Relaxed structures from a DFT study of these cases:
- O in place of one Rh atom in the top plane of the Rh(111) surface
- O in place of one Rh atom 2.2 Å below the Rh(111) surface
- O in place of one Rh atom 4.3 Å below the Rh(111) surface

They can include metastable forms, forms that only their symmetry keeps from distorting, and reference structures, such as a clean host or a free molecule. Many lattices were held, and may come from another functional. Learned potentials proposed many of the starting structures, and made any amorphous part.

A slab (1 O and 53 Rh atoms), relaxed in rev-vdW-DF2 with the first 18 atoms held:
54
Lattice="8.0755 0 0 -4.0377 6.9936 0 0 0 24.5" pbc="T T F"
Rh 1.346 0.777 5.5
Rh 4.038 0.777 5.5
Rh 6.73 0.777 5.5
Rh 0 3.108 5.5
Rh 2.692 3.108 5.5
Rh 5.384 3.108 5.5
Rh -1.346 5.439 5.5
Rh 1.346 5.439 5.5
Rh 4.038 5.439 5.5
Rh 0 0 7.698
Rh 2.692 0 7.698
Rh 5.384 0 7.698
Rh -1.346 2.331 7.698
Rh 1.346 2.331 7.698
Rh 4.038 2.331 7.698
Rh -2.692 4.662 7.698
Rh 0 4.662 7.698
Rh 2.692 4.662 7.698
Rh 0.003 1.553 9.877
Rh 2.688 1.553 9.869
Rh 5.383 1.554 9.893
Rh -1.346 3.888 9.877
Rh 1.347 3.886 9.874
Rh 4.035 3.886 9.871
Rh -2.692 6.216 9.877
Rh -0.002 6.214 9.87
Rh 2.691 6.214 9.871
Rh 1.347 0.778 12.09
Rh 4.04 0.779 12.08
Rh 6.734 0.776 12.084
Rh -0.002 3.107 12.084
Rh 2.692 3.106 12.081
Rh 5.385 3.112 12.084
Rh -1.345 5.44 12.09
Rh 1.344 5.441 12.081
Rh 4.039 5.44 12.084
Rh -1.345 2.332 14.249
Rh 2.693 4.663 14.25
Rh 5.373 0.002 14.257
Rh 1.353 2.311 14.277
Rh 4.034 2.321 14.257
Rh -2.7 4.695 14.293
Rh -0.014 4.679 14.277
Rh -4.013 6.97 14.293
Rh -1.371 6.979 14.264
Rh -0.036 1.567 16.389
Rh 5.416 1.573 16.397
Rh -1.353 3.847 16.389
Rh 1.349 3.887 16.429
Rh 4.023 3.881 16.388
Rh 2.681 6.206 16.388
Rh 2.677 1.606 16.484
Rh 0.038 6.178 16.484
O 2.798 0.061 17.558

A slab (1 O and 53 Rh atoms), relaxed in rev-vdW-DF2 with the first 18 atoms held:
54
Lattice="8.0755 0 0 -4.0377 6.9936 0 0 0 24.5" pbc="T T F"
Rh 1.346 0.777 5.5
Rh 4.038 0.777 5.5
Rh 6.73 0.777 5.5
Rh 0 3.108 5.5
Rh 2.692 3.108 5.5
Rh 5.384 3.108 5.5
Rh -1.346 5.439 5.5
Rh 1.346 5.439 5.5
Rh 4.038 5.439 5.5
Rh 0 0 7.698
Rh 2.692 0 7.698
Rh 5.384 0 7.698
Rh -1.346 2.331 7.698
Rh 1.346 2.331 7.698
Rh 4.038 2.331 7.698
Rh -2.692 4.662 7.698
Rh 0 4.662 7.698
Rh 2.692 4.662 7.698
Rh 0 1.553 9.87
Rh 2.685 1.555 9.875
Rh 5.384 1.554 9.893
Rh -1.347 3.886 9.87
Rh 1.343 3.884 9.873
Rh 4.034 3.887 9.871
Rh -2.695 6.215 9.877
Rh -0.003 6.21 9.875
Rh 2.691 6.212 9.871
Rh 1.341 0.773 12.093
Rh 4.023 0.769 12.058
Rh 6.722 0.776 12.085
Rh -0.003 3.107 12.079
Rh 2.698 3.106 12.087
Rh 5.379 3.103 12.085
Rh -1.352 5.437 12.093
Rh 1.347 5.446 12.087
Rh 4.039 5.44 12.084
Rh -1.345 2.332 14.244
Rh 2.703 4.669 14.249
Rh 5.399 0.005 14.266
Rh 1.354 2.321 14.256
Rh 4.049 2.342 14.266
Rh -2.702 4.692 14.296
Rh -0.005 4.675 14.257
Rh -4.017 6.97 14.296
Rh -1.365 6.983 14.293
Rh 0.009 1.605 16.388
Rh 2.723 1.585 16.381
Rh 5.397 1.562 16.404
Rh -1.298 3.868 16.388
Rh 1.31 3.865 16.411
Rh 0.043 6.228 16.381
Rh 4.067 3.846 16.509
Rh 2.673 6.262 16.509
O 3.966 5.398 17.57

A slab (1 O and 53 Rh atoms), relaxed in rev-vdW-DF2 with the first 18 atoms held:
54
Lattice="8.0755 0 0 -4.0377 6.9936 0 0 0 24.5" pbc="T T F"
Rh 1.346 0.777 5.5
Rh 4.038 0.777 5.5
Rh 6.73 0.777 5.5
Rh 0 3.108 5.5
Rh 2.692 3.108 5.5
Rh 5.384 3.108 5.5
Rh -1.346 5.439 5.5
Rh 1.346 5.439 5.5
Rh 4.038 5.439 5.5
Rh 0 0 7.698
Rh 2.692 0 7.698
Rh 5.384 0 7.698
Rh -1.346 2.331 7.698
Rh 1.346 2.331 7.698
Rh 4.038 2.331 7.698
Rh -2.692 4.662 7.698
Rh 0 4.662 7.698
Rh 2.692 4.662 7.698
Rh 0 1.556 9.871
Rh 2.693 1.555 9.874
Rh 5.382 1.555 9.874
Rh -1.35 3.883 9.877
Rh 1.35 3.883 9.877
Rh 4.038 3.884 9.874
Rh -2.691 6.216 9.871
Rh 0 6.222 9.877
Rh 2.691 6.216 9.871
Rh 1.357 0.784 12.084
Rh 4.038 0.803 12.102
Rh 6.718 0.784 12.084
Rh 0 3.105 12.08
Rh 2.713 3.096 12.102
Rh 5.362 3.096 12.101
Rh -1.349 5.441 12.08
Rh 1.349 5.441 12.08
Rh 4.038 5.426 12.084
Rh 2.7 0.007 14.234
Rh 5.375 0.007 14.234
Rh 1.356 2.335 14.235
Rh 6.719 2.335 14.234
Rh 0 4.662 14.229
Rh 2.693 4.652 14.235
Rh 5.381 4.652 14.234
Rh 0 0 14.274
O 4.037 2.332 15.51
Rh 0 1.556 16.418
Rh -1.329 3.895 16.377
Rh 1.329 3.895 16.377
Rh -2.69 6.216 16.418
Rh 0 6.198 16.377
Rh 2.69 6.216 16.418
Rh 2.582 1.491 16.473
Rh 5.493 1.491 16.473
Rh 4.038 4.012 16.473

A slab (1 O and 53 Rh atoms), relaxed in rev-vdW-DF2 with the first 18 atoms held:
54
Lattice="8.0755 0 0 -4.0377 6.9936 0 0 0 24.5" pbc="T T F"
Rh 1.346 0.777 5.5
Rh 4.038 0.777 5.5
Rh 6.73 0.777 5.5
Rh 0 3.108 5.5
Rh 2.692 3.108 5.5
Rh 5.384 3.108 5.5
Rh -1.346 5.439 5.5
Rh 1.346 5.439 5.5
Rh 4.038 5.439 5.5
Rh 0 0 7.698
Rh 2.692 0 7.698
Rh 5.384 0 7.698
Rh -1.346 2.331 7.698
Rh 1.346 2.331 7.698
Rh 4.038 2.331 7.698
Rh -2.692 4.662 7.698
Rh 0 4.662 7.698
Rh 2.692 4.662 7.698
Rh 0 1.552 9.879
Rh 2.689 1.553 9.865
Rh 5.386 1.553 9.865
Rh -1.351 3.882 9.876
Rh 1.351 3.882 9.876
Rh 4.038 3.888 9.865
Rh -2.694 6.218 9.879
Rh 0 6.222 9.876
Rh 2.694 6.218 9.879
Rh 4.038 0.714 12.106
Rh 1.336 0.772 12.105
Rh 6.739 0.772 12.105
Rh 0 3.107 12.08
Rh 2.637 3.14 12.106
Rh 5.438 3.14 12.106
Rh -1.347 5.44 12.08
Rh 1.347 5.44 12.08
Rh 4.038 5.451 12.105
O 4.038 2.331 13.271
Rh 0 0 14.301
Rh -1.336 2.329 14.297
Rh 1.336 2.329 14.297
Rh -2.689 4.672 14.297
Rh 0 4.662 14.253
Rh 2.688 4.672 14.297
Rh -1.353 6.986 14.297
Rh 1.352 6.986 14.297
Rh 2.737 1.58 16.339
Rh 5.34 1.58 16.34
Rh 4.038 3.834 16.34
Rh 0 1.558 16.441
Rh -1.356 3.879 16.42
Rh 1.357 3.879 16.421
Rh -2.688 6.215 16.441
Rh 0 6.229 16.421
Rh 2.689 6.215 16.441

A slab (1 O and 53 Rh atoms), relaxed in rev-vdW-DF2 with the first 18 atoms held:
54
Lattice="8.0755 0 0 -4.0377 6.9936 0 0 0 24.5" pbc="T T F"
Rh 1.346 0.777 5.5
Rh 4.038 0.777 5.5
Rh 6.73 0.777 5.5
Rh 0 3.108 5.5
Rh 2.692 3.108 5.5
Rh 5.384 3.108 5.5
Rh -1.346 5.439 5.5
Rh 1.346 5.439 5.5
Rh 4.038 5.439 5.5
Rh 0 0 7.698
Rh 2.692 0 7.698
Rh 5.384 0 7.698
Rh -1.346 2.331 7.698
Rh 1.346 2.331 7.698
Rh 4.038 2.331 7.698
Rh -2.692 4.662 7.698
Rh 0 4.662 7.698
Rh 2.692 4.662 7.698
Rh -2.652 6.194 9.843
Rh -0.015 1.564 9.872
Rh 2.704 1.557 9.876
Rh 5.382 1.555 9.879
Rh -1.33 3.866 9.874
Rh 1.343 3.887 9.885
Rh 4.041 3.874 9.876
Rh 0.024 6.213 9.874
Rh 2.676 6.225 9.872
O -2.195 5.93 11.776
Rh 1.335 0.837 12.111
Rh 4.049 0.776 12.089
Rh 6.698 0.796 12.09
Rh -0.021 3.146 12.093
Rh 2.68 3.116 12.091
Rh 5.391 3.099 12.089
Rh 1.303 5.439 12.093
Rh 3.98 5.419 12.111
Rh 5.365 0 14.262
Rh 8.072 0.002 14.299
Rh -1.355 2.347 14.262
Rh 1.33 2.346 14.269
Rh 4.024 2.339 14.266
Rh -2.678 4.672 14.297
Rh -0.039 4.685 14.258
Rh 2.671 4.669 14.269
Rh -1.347 6.978 14.297
Rh -0.015 1.566 16.429
Rh 2.677 1.576 16.428
Rh 5.372 1.561 16.419
Rh -1.354 3.896 16.434
Rh 1.346 3.886 16.429
Rh 4.011 3.888 16.427
Rh -2.702 6.222 16.448
Rh -0.013 6.219 16.434
Rh 2.674 6.224 16.429

A slab (1 O and 53 Rh atoms), relaxed in rev-vdW-DF2 with the first 18 atoms held:
54
Lattice="8.0755 0 0 -4.0377 6.9936 0 0 0 24.5" pbc="T T F"
Rh 1.346 0.777 5.5
Rh 4.038 0.777 5.5
Rh 6.73 0.777 5.5
Rh 0 3.108 5.5
Rh 2.692 3.108 5.5
Rh 5.384 3.108 5.5
Rh -1.346 5.439 5.5
Rh 1.346 5.439 5.5
Rh 4.038 5.439 5.5
Rh 0 0 7.698
Rh 2.692 0 7.698
Rh 5.384 0 7.698
Rh -1.346 2.331 7.698
Rh 1.346 2.331 7.698
Rh 4.038 2.331 7.698
Rh -2.692 4.662 7.698
Rh 0 4.662 7.698
Rh 2.692 4.662 7.698
Rh 2.693 1.544 9.88
Rh -0.005 1.551 9.877
Rh 5.38 1.551 9.874
Rh -1.335 3.892 9.86
Rh 1.337 3.891 9.88
Rh 4.042 3.888 9.859
Rh -2.681 6.223 9.86
Rh -0.008 6.212 9.883
Rh 2.688 6.215 9.874
Rh 4.026 0.744 12.077
Rh 1.361 0.794 12.086
Rh 6.723 0.773 12.084
Rh 0.022 3.113 12.086
Rh 2.663 3.092 12.089
Rh 5.38 3.059 12.064
Rh 1.312 5.446 12.077
Rh 3.993 5.46 12.064
O -2.164 4.967 12.353
Rh 0.011 0.013 14.27
Rh 2.714 0.001 14.271
Rh 5.383 -0.001 14.258
Rh -1.329 2.334 14.27
Rh 1.345 2.33 14.27
Rh 4.025 2.318 14.276
Rh -2.685 4.667 14.29
Rh 0.012 4.681 14.271
Rh 2.674 4.658 14.276
Rh 0.01 1.56 16.431
Rh 2.696 1.572 16.431
Rh 5.391 1.558 16.42
Rh -1.334 3.886 16.425
Rh 1.363 3.88 16.431
Rh 4.062 3.899 16.43
Rh -2.686 6.226 16.425
Rh 0.006 6.22 16.43
Rh 2.699 6.221 16.42
